Relaxed structures: amorphous Ge28Ga23Te27Se22

A learned potential made each cell by melting and quenching, and DFT then relaxed it at 0 K.

A cell of the glass, with its volume free (Ga22Ge27Se21Te26), relaxed in r2SCAN+rVV10:
96
Lattice="13.9632 0 0 0 13.9632 0 0 0 13.9632" pbc="T T T"
Se 1.018 5.572 0.295
Ga 9.433 0.117 0.61
Ge 12.31 3.198 0.898
Te 12.364 7.962 0.934
Se 6.145 10.758 0.964
Ge 7.749 2.243 1.081
Ge 3.106 4.517 1.355
Se 6.287 7.087 1.844
Te 2.286 8.639 1.843
Ga 11.376 10.26 1.834
Ga 5.895 13.054 1.96
Ga 4.016 10.521 2.261
Te 11.455 1.18 2.413
Se 9.691 4.929 2.413
Te 3.29 13.025 2.406
Ge 13.808 4.53 2.563
Ga 7.22 9.262 2.593
Se 1.693 2.828 2.663
Ge 0.476 0.418 2.772
Te 5.897 3.287 2.812
Ga 7.482 5.388 3.139
Ge 9.386 10.074 3.269
Se 13.195 11.041 3.331
Te 7.89 13.467 3.583
Ga 9.971 3.029 3.919
Se 3.417 6.065 4.227
Ga 1.085 9.353 4.216
Ge 7.693 2.004 4.398
Te 5.401 9.808 4.494
Se 13.818 7.312 4.68
Se 10.368 8.594 4.932
Ge 13.319 3.257 4.959
Ga 5.15 7.315 5.27
Ga 11.902 10.419 5.304
Se 7.368 6.247 5.434
Te 13.942 0.56 5.454
Te 3.85 2.023 5.467
Ge 8.696 10.815 5.613
Se 11.163 3.714 5.861
Se 10.618 12.449 5.855
Ga 3.111 4.492 5.965
Ge 1.499 10.806 6.326
Te 3.571 12.53 6.284
Ge 6.322 2.22 6.441
Se 0.829 4.388 6.817
Ga 0.11 7.527 7.031
Ge 2.134 0.672 7.153
Ga 6.663 4.54 7.159
Ge 7.042 11.999 7.346
Ge 4.423 7.598 7.555
Ge 2.211 8.687 7.662
Te 12.846 9.994 7.677
Ge 7.059 0.483 7.987
Te 9.517 1.401 7.952
Se 4.367 5.162 8.005
Se 12.13 6.351 8.049
Ge 4.876 10.924 8.236
Ga 10.456 12.992 8.307
Ge 10.695 8.497 8.642
Ge 1.322 2.98 8.893
Se 12.718 2.699 9.106
Te 8.324 4.927 9.099
Te 6.203 8.398 9.287
Te 8.782 11.299 9.342
Se 12.523 13.01 9.899
Ga 12.717 5.039 9.98
Se 1.936 8.771 10.134
Ge 6.768 1.106 10.322
Te 4.034 0.533 10.382
Ge 5.441 12.17 10.372
Se 1.101 5.167 10.54
Ge 1.938 11.322 10.609
Ge 6.766 3.614 10.747
Ge 4.293 4.375 10.832
Te 12.238 8.956 10.873
Ga 12.302 1.223 10.998
Ga 4.24 8.642 10.968
Ge 7.651 12.911 11.465
Se 10.936 5.491 11.572
Ga 12.194 11.447 11.803
Te 9.931 1.448 11.951
Te 4.011 10.93 12.329
Te 8.409 8.58 12.462
Ga 1.249 3.876 12.588
Te 4.409 6.556 12.59
Ga 10.867 7.73 12.723
Te 0.524 11.496 13.042
Ge 3.42 0.538 13.127
Te 13.892 1.65 13.139
Se 3.557 3.106 13.072
Ga 10.526 3.691 13.186
Te 7.825 4.296 13.161
Ga 6.917 6.793 13.466
Ge 0.761 8.723 13.488
Te 6.141 0.471 13.682
Te 10.429 11.636 13.718

A cell of the glass, with its volume free (Ga24Ge29Se23Te28), relaxed in r2SCAN+rVV10:
104
Lattice="14.3472 0 0 0 14.3472 0 0 0 14.3472" pbc="T T T"
Se 8.152 4.216 0.13
Se 8.207 0.197 0.362
Te 13.349 5.702 0.374
Ga 3.906 5.231 0.599
Ge 0.926 7.552 0.843
Se 9.803 7.925 1.084
Ge 4.384 2.798 1.212
Te 13.285 13.352 1.187
Ga 1.794 11.875 1.343
Te 4.279 13.416 1.294
Ge 12.272 1.36 1.634
Ga 8.454 9.834 1.743
Te 13.844 9.521 1.754
Ga 6.75 3.278 1.889
Te 3.789 9.32 2.092
Te 10.099 11.856 2.085
Ge 2.891 6.838 2.225
Ge 7.981 1.086 2.739
Se 14.242 2.525 2.686
Ge 11.844 7.984 2.737
Ga 13.09 4.678 2.887
Ge 10.397 1.812 3.151
Ge 7.712 12.865 3.185
Te 10.557 4.392 3.291
Ga 3.608 0.159 3.572
Se 3.655 2.581 3.725
Te 7.122 9.401 3.899
Ge 10.952 10.047 3.936
Te 6.567 5.169 3.955
Te 1.154 13.695 4.326
Ga 4.003 6.198 4.431
Te 0.022 6.397 4.436
Ga 14.287 1.612 5.064
Te 12.893 11.308 5.127
Te 4.876 12.722 5.095
Ga 5.497 3.21 5.33
Te 11.591 1.228 5.472
Ge 9.054 10.151 5.509
Se 8.727 12.673 5.487
Se 2.09 10.033 5.627
Te 10.295 7.086 5.661
Ga 11.106 13.026 5.859
Se 7.143 1.688 6.048
Ge 2.238 5.219 6.128
Se 5.302 7.65 6.185
Ga 2.483 12.379 6.268
Ge 12.767 6.802 6.562
Ge 0.666 3.304 6.89
Ge 14.301 9.152 6.864
Ga 5.711 0.037 7.012
Ga 3.456 8.811 7.234
Se 4.33 4 7.361
Te 12.508 4.122 7.402
Ge 6.224 10.97 7.354
Se 3.655 0.983 7.937
Ga 5.618 5.938 7.927
Ge 8.376 9.671 7.929
Te 1.708 7.075 8.085
Ge 9.485 7.414 8.145
Te 8.111 5.123 8.27
Se 0.247 0.259 8.431
Se 6.882 12.973 8.547
Te 10.778 13.291 8.47
Ge 2.43 13.348 8.566
Se 4.315 10.307 8.949
Ge 13.5 5.76 9.274
Te 0 10.563 9.326
Ge 10.109 10.884 9.307
Ge 0.995 2.561 9.441
Ga 13.178 12.957 9.528
Ge 11.477 7.225 9.693
Se 4.484 6.381 10.048
Ge 6.197 1.189 10.087
Ga 12.032 9.581 10.215
Ga 4.961 8.666 10.602
Se 13.545 3.645 10.887
Se 7.331 8.362 10.856
Te 8.712 1.885 11.019
Ge 8.443 4.653 11.043
Ga 2.955 13.474 11.043
Ge 2.572 1.605 11.227
Se 9.014 11.895 11.264
Te 4.776 2.963 11.634
Se 12.362 13.996 11.565
Ga 6.145 5.46 11.729
Te 5.474 13.453 11.756
Te 10.806 6.35 12.049
Se 3.501 9.266 12.443
Ge 8.458 9.796 12.384
Ge 1.4 7.715 12.648
Se 12.291 10.148 12.63
Se 2.473 5.441 12.737
Te 1.437 12.056 12.669
Ga 0.392 4.189 12.983
Ge 11.005 12.345 13.056
Ga 10.471 8.624 13.223
Ga 14.18 14.017 13.182
Te 1.365 1.8 13.603
Ga 9.038 2.202 13.654
Te 11.699 2.418 13.723
Ge 5.578 0.865 14.031
Se 5.879 6.483 14.031
Ga 5.002 8.716 14.25
Te 6.811 10.714 14.19

A cell of the glass, with its volume free (Ga22Ge27Se21Te26), relaxed in r2SCAN+rVV10:
96
Lattice="13.9936 0 0 0 13.9936 0 0 0 13.9936" pbc="T T T"
Ga 7.1 1.371 0.142
Ga 10.923 7.49 0.194
Ge 5.877 5.356 0.306
Se 8.643 8.537 0.371
Ge 9.508 10.957 0.36
Ga 11.886 1.74 0.482
Se 1.801 0.896 0.731
Ga 2.477 12.523 0.743
Ge 9.365 2.152 0.802
Se 8.73 4.457 0.844
Ga 3.888 2.16 1.001
Ge 5.015 12.363 1.12
Te 1.064 4.977 1.343
Te 11.674 5.944 2.108
Te 5.634 0.633 2.35
Te 3.578 4.356 2.37
Ga 12.672 9.617 2.407
Te 12.727 12.187 2.775
Te 12.926 2.267 2.928
Te 1.258 9.024 2.983
Ge 2.096 11.561 3.007
Ge 1.538 1.404 3.327
Te 8.464 10.801 3.293
Te 4.711 10.863 3.314
Te 9.336 0.74 3.521
Ge 11.588 7.907 3.724
Ge 11.946 0.341 4.581
Ge 9.48 8.776 4.589
Te 7.284 7.32 4.748
Ge 1.161 13.132 4.75
Se 6.61 3.531 5.208
Se 10.241 4.393 5.157
Ga 9.116 12.471 5.198
Ge 13.357 11.419 5.313
Ga 8.724 2.411 5.401
Ge 2.371 5.879 5.37
Se 13.865 5.402 5.614
Ge 13.051 7.726 5.698
Ge 0.931 9.411 5.726
Ga 5.03 11.837 5.806
Ga 8.155 5.263 6.081
Te 2.781 3.296 6.191
Se 4.49 9.593 6.531
Ge 11.183 11.887 6.499
Se 7.057 13.047 6.515
Te 3.201 13.619 6.54
Ge 10.164 9.628 6.793
Te 13.274 1.77 6.928
Ga 11.243 3.404 7.158
Ga 6.359 8.146 7.193
Ga 5.101 3.707 7.267
Se 9.414 1.74 7.635
Se 11.613 7.926 7.627
Te 2.089 6.913 7.962
Ge 0.794 4.461 8.068
Ge 5.525 5.99 8.119
Ge 8.131 9.566 8.187
Se 8.016 5.483 8.514
Ga 7.383 11.808 8.667
Ga 11.335 12.667 8.825
Te 1.361 10.57 8.874
Se 5.765 2.177 8.972
Ge 3.823 9.592 9.009
Ga 7.919 3.074 9.111
Te 11.836 4.917 9.107
Ga 2.287 12.936 9.088
Ge 12.339 0.865 9.268
Ge 5.248 11.514 9.837
Ge 3.826 6.244 9.936
Se 9.151 12.913 9.959
Se 9.268 8.883 10.263
Te 0.636 0.559 10.511
Se 12.249 11.005 10.481
Ga 11.555 2.806 10.642
Se 4.051 13.377 10.637
Te 2.588 4.09 10.832
Se 9.112 2.719 11.261
Ge 3.271 8.3 11.34
Te 0.575 7.538 11.474
Ge 9.931 11.084 11.501
Se 6.93 6.029 11.861
Te 11.021 6.442 11.896
Ga 13.536 12.573 11.948
Ga 7.727 8.293 12.091
Te 5.751 10.108 12.171
Ga 9.039 4.899 12.445
Se 7.04 13.685 12.459
Te 12.969 3.31 12.781
Se 1.492 11.34 12.81
Te 5.343 2.985 12.939
Ga 1.858 5.65 12.887
Te 11.552 13.392 13.404
Te 3.819 7.229 13.787
Ge 0.823 8.973 13.778
Ge 7.086 11.768 13.826
Se 12.308 9.512 13.989

A cell of the glass, with its volume free (Ga24Ge29Se23Te28), relaxed in r2SCAN+rVV10:
104
Lattice="14.3973 0 0 0 14.3973 0 0 0 14.3973" pbc="T T T"
Ga 4.291 9.939 0.096
Ge 13.636 2.16 0.2
Ge 7.677 7.146 0.219
Ge 11.347 3.157 0.398
Se 3.717 5.454 0.407
Ga 12.026 12.937 0.386
Ga 10.52 9.248 0.494
Te 9.604 13.968 0.567
Ge 4.052 3.029 0.78
Te 6.786 3.249 0.81
Ga 11.373 5.623 0.96
Se 8.183 9.258 1.39
Te 13.403 7.226 1.729
Ge 0.842 4.867 2.124
Ge 6.796 5.621 2.141
Ge 10.369 1.655 2.258
Ge 0.442 2.479 2.296
Ge 12.059 9.478 2.43
Se 4.8 10.221 2.482
Ge 12.603 12.027 2.63
Ge 2.999 1.969 2.832
Ga 7.933 1.962 2.912
Te 9.492 5.543 2.907
Ge 4.865 7.733 2.929
Se 2.117 13.081 2.911
Te 5.943 0.276 3.248
Ga 8.843 8.032 3.448
Ge 14.328 13.265 3.914
Ge 13.581 1.3 4.045
Ga 3.005 11.119 3.954
Se 7.79 11.118 3.989
Te 4.072 4.182 4.12
Te 10.928 13.324 4.22
Ge 1.813 5.601 4.253
Se 10.865 8.955 4.494
Se 1.21 9.558 4.471
Ga 2.969 7.742 4.606
Ge 11.425 2.519 4.819
Se 12.493 4.893 4.961
Te 6.721 7.955 4.983
Ga 6.649 12.892 4.994
Ga 9.859 11.158 5.052
Te 7.803 3.221 5.398
Ge 3.345 14.267 5.576
Ga 0.349 4.434 5.783
Te 0.77 1.854 6.051
Te 4.527 11.759 6.096
Se 14.175 12.58 6.243
Ga 5.358 3.274 6.283
Ga 7.563 5.77 6.253
Se 8.089 13.968 6.795
Ga 1.168 9.229 7.001
Te 3.469 8.07 7.158
Ge 11.746 5.086 7.338
Ge 9.635 6.475 7.449
Se 10.45 10.982 7.406
Se 4.384 1.42 7.491
Ge 1.887 13.332 7.478
Te 11.225 2.471 7.629
Se 13.338 8.287 7.64
Ge 13.376 0.536 7.706
Se 5.596 5.257 7.788
Te 1.176 5.311 8.095
Ga 6.41 0.468 8.35
Ga 9.38 8.835 8.27
Ge 1.475 11.133 8.542
Te 6.79 9.041 8.626
Ge 8.924 12.461 8.551
Ge 13.263 6.016 9.257
Te 1.122 0.572 9.511
Te 7.937 2.156 9.545
Ga 7.165 4.68 9.531
Se 9.223 5.803 9.745
Ga 7.119 11.253 9.725
Ge 2.01 3.308 9.826
Ga 13.014 9.357 9.821
Se 5.409 13.059 9.762
Te 13.809 11.8 10.006
Te 3.173 10.211 10.415
Te 10.551 13.723 10.422
Se 10.581 9.197 10.451
Te 13.979 3.447 10.953
Se 2.938 6.239 10.963
Ge 5.592 2.231 11.155
Se 13.843 7.901 11.544
Ga 10.197 11.362 11.532
Ga 1.79 8.248 11.61
Se 6.423 4.539 11.904
Se 7.797 11.223 12.119
Ga 6.206 13.098 12.112
Te 10.365 3.137 12.346
Ge 1.906 11.786 12.338
Ga 9.405 0.758 12.589
Ga 4.598 6.023 12.576
Se 6.909 0.823 12.896
Te 2.992 1.923 13.039
Te 5.886 8.325 12.954
Ge 0.793 3.471 13.235
Te 13.695 14.268 13.35
Te 10.142 7.047 13.416
Se 11.638 10.885 13.405
Te 4.305 12.495 13.789
Te 1.764 9.453 14.023
Ge 1.299 5.746 14.188

A cell of the glass, with its volume free (Ga22Ge27Se21Te26), relaxed in r2SCAN+rVV10:
96
Lattice="13.9432 0 0 0 13.9432 0 0 0 13.9432" pbc="T T T"
Ge 5.083 5.284 0.01
Se 10.305 10.649 0.148
Te 13.324 13.725 0.19
Ga 12.636 11.257 0.332
Ge 0.437 7.365 0.612
Te 0.806 4.669 0.733
Ge 10.883 0.133 1.238
Ge 2.638 1.322 1.415
Ge 2.27 9.195 1.598
Ga 10.981 2.474 1.741
Ge 4.337 13.377 1.815
Te 7.503 1.536 1.891
Te 12.002 7.3 1.967
Ge 6.917 12.76 2.033
Te 4.191 3.354 2.287
Te 8.213 5.15 2.342
Ge 13.107 3.41 2.444
Te 6.782 9.479 2.514
Se 13.768 10.962 2.466
Se 3.651 7.281 2.551
Ga 2.408 5.193 2.832
Ge 0.681 1.525 3.134
Se 3.142 11.779 3.12
Se 10.915 12.979 3.386
Ga 7.912 7.399 3.589
Ga 13.289 13.352 3.612
Ge 5.4 1.27 3.687
Ge 12.293 9.429 3.677
Ge 12.314 5.37 3.843
Se 10.293 2.265 4.079
Ge 9.979 4.582 4.187
Ga 5.089 8.538 4.287
Ge 10.291 10.51 4.81
Te 7 12.649 4.809
Se 1.811 4.983 5.144
Se 9.782 7.941 5.147
Ga 4.462 11.796 5.113
Ge 1.374 2.553 5.334
Se 6.212 6.606 5.322
Te 0.197 8.613 5.397
Te 5.71 2.86 5.932
Se 4.098 9.666 6.049
Te 0.101 12.474 6.03
Ge 13.439 6.019 6.058
Ga 3.323 1.905 6.668
Te 9.186 4.493 6.681
Ga 8.208 6.898 6.676
Ge 12.336 10.389 6.658
Ga 6.191 0.39 6.822
Te 13.264 2.874 7.093
Te 3.745 13.28 7.21
Te 10.323 0.042 7.515
Ga 12.905 0.207 7.782
Se 1.783 6.365 8.528
Se 11.962 7.293 8.501
Se 6.796 11.39 8.465
Te 5.415 5.019 8.862
Se 8.369 7.781 8.942
Ga 0.799 4.164 9.033
Te 1.128 10.07 9.011
Te 7.04 1.275 9.146
Te 2.637 2.266 9.275
Se 4.467 8.886 9.433
Te 10.833 10.597 9.641
Ga 0.077 7.716 9.687
Ga 6.777 9.436 9.832
Ge 9.726 13.026 9.855
Te 9.458 3.889 10.036
Se 13.875 13.681 9.982
Ga 7.59 5.793 10.109
Ga 3.74 6.656 10.052
Ga 11.399 5.704 10.207
Ge 7.32 12.852 10.267
Ge 4.988 2.841 10.396
Ga 13.254 11.382 10.362
Ga 3.1 10.443 10.945
Se 13.349 4.427 10.965
Te 3.453 13.166 11.526
Se 10.596 0.213 11.748
Ga 9.872 9.571 11.888
Ga 13.749 1.769 11.997
Se 7.481 9.675 12.105
Ge 13.54 7.781 12.174
Te 10.933 7.2 12.407
Te 3.046 6.404 12.468
Se 13.932 10.251 12.501
Ge 8.553 3.579 12.641
Te 7.466 6.142 12.683
Ga 6.977 13.027 12.747
Ge 2.536 1.668 12.777
Ge 4.702 3.001 12.895
Ge 6.796 1.652 13.195
Te 4.132 9.622 13.38
Ge 9.404 12.954 13.529
Se 10.718 3.661 13.62
Ge 4.736 12.246 13.588

A cell of the glass, with its volume free (Ga24Ge29Se23Te28), relaxed in r2SCAN+rVV10:
104
Lattice="14.3068 0 0 0 14.3068 0 0 0 14.3068" pbc="T T T"
Se 2.417 1.159 0.001
Se 5.25 4.927 0.048
Ga 6.844 6.824 0.033
Ga 2.18 13.093 0.1
Ga 12.828 13.983 0.443
Te 5.468 9.048 0.493
Te 10.549 12.712 0.474
Ga 10.158 5.359 0.741
Te 6.819 0.78 0.87
Ga 6.953 3.37 0.878
Te 1.652 8.581 1.108
Ge 11.82 8.734 1.109
Ga 9.374 9.244 1.088
Ga 13.843 10.227 1.326
Te 0.632 4.549 1.633
Se 8.575 6.895 1.801
Se 10.911 3.57 2.19
Se 3.073 12.57 2.313
Ga 9.296 11.17 2.621
Te 13.202 0.509 2.895
Se 3.958 6.04 2.877
Ga 0.264 7.022 2.881
Te 3.848 1.957 3.011
Ga 13.171 3.212 3.043
Ga 2.438 10.273 2.979
Se 12.248 7.558 3.164
Ge 6.433 9.335 3.177
Te 6.819 12.102 3.163
Se 7.085 4.118 3.286
Ge 2.526 4.295 3.486
Ga 1.075 13.392 3.631
Ga 9.296 3.364 4.015
Te 0.086 10.918 3.985
Te 9.449 0.787 4.147
Se 4.2 9.554 4.45
Te 10.964 11.799 4.475
Ge 5.77 2.577 4.768
Ge 2.06 1.023 4.865
Ga 3.433 7.202 4.929
Se 1.051 7.111 5.108
Te 13.137 3.801 5.52
Ge 7.264 0.662 5.573
Ge 1.372 3.428 5.574
Te 7.107 7.717 5.732
Ge 7.23 12.506 5.757
Te 9.764 4.533 6.286
Ge 9.781 7.315 6.32
Ge 9.375 11.296 6.514
Ge 5.548 4.027 6.742
Ge 4.963 6.375 6.669
Ge 3.02 11.797 6.732
Te 3.57 0.183 6.857
Se 13.741 0.005 6.989
Ge 10.594 1.137 7.066
Ge 5.487 11.492 7.189
Ge 6.426 9.322 7.822
Te 7.942 1.391 8.044
Ge 1.686 3.514 8.004
Ge 7.683 4.123 8.106
Se 10.278 13.074 8.08
Ga 1.271 1.073 8.15
Te 12.853 9.992 8.216
Te 2.118 7.523 8.271
Ga 12.675 12.648 8.352
Ge 4.109 3.396 8.678
Te 13.089 6.283 8.71
Se 9.028 7.193 8.682
Ga 4.643 7.829 8.695
Ge 11.741 2.404 9.123
Ge 13.795 3.841 9.2
Ge 8.413 9.937 9.247
Te 2.221 11.797 9.346
Ga 0.947 9.464 9.424
Te 6.428 12.295 9.601
Ge 4.367 1.088 9.8
Ge 10.829 6.156 9.912
Se 5.219 5.121 10.014
Se 10.296 3.895 10.409
Te 1.766 0.831 10.766
Ga 4.345 11.285 10.833
Ga 12.506 10.265 10.894
Te 12.992 12.951 10.927
Ga 11.611 0.972 11.167
Te 4.583 8.672 11.342
Ge 7.283 8.974 11.365
Ge 0.46 3.083 11.469
Se 9.23 0.775 11.794
Se 5.526 1.977 11.828
Te 0.234 9.028 11.875
Ga 10.448 7.344 11.978
Ga 4.493 4.172 12.1
Se 7.958 6.693 12.127
Se 10.517 9.712 12.094
Ge 9.621 12.558 12.136
Te 2.03 4.969 12.272
Se 4.125 12.446 13.09
Se 7.399 12.198 13.189
Te 12.745 1.996 13.4
Ga 4.655 0.547 13.588
Ge 7.747 9.902 13.594
Se 8.791 3.887 13.668
Te 12.163 6.517 13.826
Se -0.001 12.13 14.054
Ge 9.646 1.4 14.191
